Relaxed point defects in SbPIn2 (I-42d)

Each is one defect in a periodic cell, named by the atoms that it adds and removes. Nearby atoms may have rearranged, and its site needn't be the most stable one. Unless it was free, the lattice is the bulk crystal's, which may come from another functional.

One interstitial Sb atom (In24P12Sb13, charge -2, atomic moments summing to 0.5 μB), loosely relaxed in r2SCAN+rVV10:
49
Lattice="3.104 -9.312 -6.1612 3.104 9.312 -6.1612 9.312 -3.104 6.1612" pbc="T T T"
Sb 6.18 3.064 -9.243
Sb 7.211 -3.668 -8.445
In 4.582 -4.835 -7.87
In 4.806 1.175 -7.651
In 8.014 -1.208 -7.614
P 6.106 -6.239 -6.224
Sb 9.264 3.076 -6.161
Sb 15.441 -3.127 -6.128
P 6.328 -0.112 -6.114
Sb 9.436 -3.025 -5.989
In 13.344 -4.459 -4.801
In 4.889 4.514 -4.81
In 7.513 -4.667 -4.729
In 4.845 -7.772 -4.639
In 4.848 -1.587 -4.631
In 7.671 1.39 -4.56
In 11.155 -1.415 -4.467
P 6.143 2.897 -3.259
P 6.288 -9.245 -3.126
Sb 9.296 -6.182 -3.131
P 6.203 -3.145 -3.111
Sb 3.038 -0.045 -3.107
P 12.374 3.068 -3.105
Sb 9.199 6.136 -3.084
P 12.404 -3.05 -2.989
Sb 9.426 0.066 -2.898
In 7.363 4.485 -1.722
In 10.789 -10.737 -1.562
In 4.636 -4.465 -1.57
In 7.736 -1.75 -1.583
In 4.582 1.738 -1.585
In 7.799 -7.912 -1.535
In 10.803 -4.426 -1.54
In 1.465 -1.78 -1.545
In 10.895 1.972 -1.269
Sb 12.453 -0.196 -0.185
P 8.913 3.268 -0.186
Sb 12.42 -6.202 -0.077
P 3.081 -3.11 -0.053
P 9.319 -9.306 -0.012
P 9.231 -3.118 -0.007
Sb 6.173 0.01 -0.047
In 10.668 -7.744 1.516
In 7.917 -4.68 1.545
In 4.45 -1.56 1.5
In 10.636 -1.555 1.487
In 7.969 1.582 1.491
Sb 11.393 2.444 1.751
P 9.176 -0.096 3.035
